Relaxed structures from a DFT study of Cd on Zn's site in ZnO (P63mc)

They can include metastable forms, forms that only their symmetry keeps from distorting, and reference structures, such as a clean host or a free molecule. Many lattices were held, and may come from another functional. Learned potentials proposed many of the starting structures, and made any amorphous part.

A supercell with the defect (1 Cd, 70 O and 69 Zn atoms), relaxed in r2SCAN:
140
Lattice="0 11.2078 -5.2115 8.0885 -8.4059 -5.2115 -8.0885 -8.4059 -5.2115" pbc="T T T"
O -0.025 -9.307 -13.66
O 0.007 -3.737 -13.663
Zn -0.008 -7.453 -13.024
Zn -1.612 -4.665 -13.042
Zn 1.611 -4.677 -13.018
Zn -3.237 -1.862 -13.047
Zn -0.003 -1.878 -13.015
Zn 3.237 -1.871 -13.041
O 0.003 -13.076 -11.054
O -1.612 -10.279 -11.058
O 1.616 -10.273 -11.05
O -3.218 -7.484 -11.071
O 3.235 -7.477 -11.051
O -1.602 -4.677 -11.069
O 3.235 -1.87 -11.056
O -3.234 -1.847 -11.071
O -4.853 0.937 -11.055
O -1.614 0.936 -11.057
O 0.002 -7.471 -11.047
O 1.619 -4.677 -11.045
O -0.003 -1.873 -11.044
O 1.62 0.939 -11.04
O 4.851 0.939 -11.041
Zn -3.207 -3.718 -10.467
Zn 0.005 -14.943 -10.429
Zn -1.619 -12.143 -10.43
Zn 1.593 -12.126 -10.382
Zn -0.004 -9.339 -10.422
Zn -1.619 -6.536 -10.425
Zn 1.621 -6.541 -10.419
Zn 0.004 -3.74 -10.419
Zn 3.235 -3.734 -10.429
Zn -4.852 -0.932 -10.424
Zn -1.617 -0.93 -10.421
Zn 1.619 -0.936 -10.433
Zn 4.851 -0.936 -10.431
Zn -6.475 1.861 -10.424
Zn -3.232 1.861 -10.425
Zn -0.002 1.872 -10.429
Zn 3.235 1.872 -10.412
Zn 6.474 1.872 -10.428
O -1.609 -12.154 -8.455
O -3.22 -9.382 -8.456
O -4.853 -6.727 -8.513
O -6.631 -3.64 -8.512
O -3.077 -3.64 -8.511
O 1.622 -0.933 -8.455
O 4.849 -0.932 -8.455
O 0.002 1.878 -8.455
O 6.469 1.878 -8.454
O -1.624 4.669 -8.452
O 1.607 -12.134 -8.41
O 0.003 -9.338 -8.446
O 3.235 -9.341 -8.445
O -1.62 -6.538 -8.444
O 1.621 -6.544 -8.442
O 4.85 -6.544 -8.442
O 0.037 -3.732 -8.446
O 3.235 -3.734 -8.45
O 6.433 -3.732 -8.447
O -4.853 -0.933 -8.445
O -1.592 -0.902 -8.449
O -6.471 1.866 -8.447
O -3.235 1.866 -8.447
O 3.236 1.874 -8.433
O -4.853 4.655 -8.414
O 1.621 4.67 -8.44
O 4.849 4.67 -8.44
Zn -4.852 -10.279 -7.821
Zn -1.602 -10.293 -7.822
Zn 1.62 -10.265 -7.804
Zn 4.851 -10.265 -7.805
Zn -3.21 -7.523 -7.819
Zn 0.001 -7.471 -7.82
Zn 3.236 -7.476 -7.812
Cd -4.854 -4.672 -7.83
Zn -1.571 -4.669 -7.818
Zn 1.634 -4.679 -7.816
Zn 4.837 -4.679 -7.815
Zn 0.007 -1.865 -7.825
Zn 3.236 -1.866 -7.826
Zn 6.463 -1.865 -7.825
Zn -6.497 -1.82 -7.815
Zn -3.208 -1.82 -7.815
Zn -4.853 0.939 -7.816
Zn 1.61 0.932 -7.834
Zn 4.861 0.932 -7.833
Zn -1.609 0.952 -7.812
Zn -3.228 3.729 -7.806
Zn -0.004 3.742 -7.831
Zn 3.234 3.739 -7.799
Zn -1.615 6.528 -7.805
Zn 1.619 6.546 -7.835
O 1.601 0.923 -5.859
O -0.016 3.729 -5.857
O 1.616 6.559 -5.859
O -6.47 -7.477 -5.844
O -3.237 -7.477 -5.843
O -0.001 -7.467 -5.84
O 3.235 -7.472 -5.835
O 6.472 -7.466 -5.841
O -1.621 -4.67 -5.842
O 1.619 -4.674 -5.837
O 4.851 -4.674 -5.837
O -3.234 -1.867 -5.839
O -0.006 -1.873 -5.847
O 3.235 -1.867 -5.849
O -1.619 0.936 -5.835
O -3.237 3.729 -5.834
O 3.236 3.736 -5.809
O -1.615 6.533 -5.832
O -0.003 9.341 -5.845
O -4.853 -4.671 -5.653
Zn 3.236 1.833 -5.258
Zn 1.591 4.688 -5.256
Zn -4.854 -6.57 -5.176
Zn -1.624 -6.537 -5.218
Zn 1.618 -6.539 -5.208
Zn 4.852 -6.54 -5.209
Zn -3.21 -3.72 -5.171
Zn 0.002 -3.738 -5.219
Zn 3.236 -3.732 -5.22
Zn -4.853 -0.938 -5.21
Zn -1.613 -0.932 -5.211
Zn 1.614 -0.941 -5.22
Zn 4.856 -0.942 -5.219
Zn -3.239 1.864 -5.209
Zn 0.002 1.87 -5.213
Zn -1.622 4.666 -5.209
Zn -0.002 7.476 -5.21
O -3.225 -3.728 -3.198
O -0.009 -3.748 -3.244
O 3.236 -3.737 -3.246
O 1.603 -0.976 -3.245
O -1.621 -0.933 -3.234
O 0.002 1.867 -3.233
Zn -0.015 -1.886 -2.61
Zn -1.618 0.933 -2.608
Zn 1.594 0.882 -2.608
Zn -0.049 3.737 -2.608
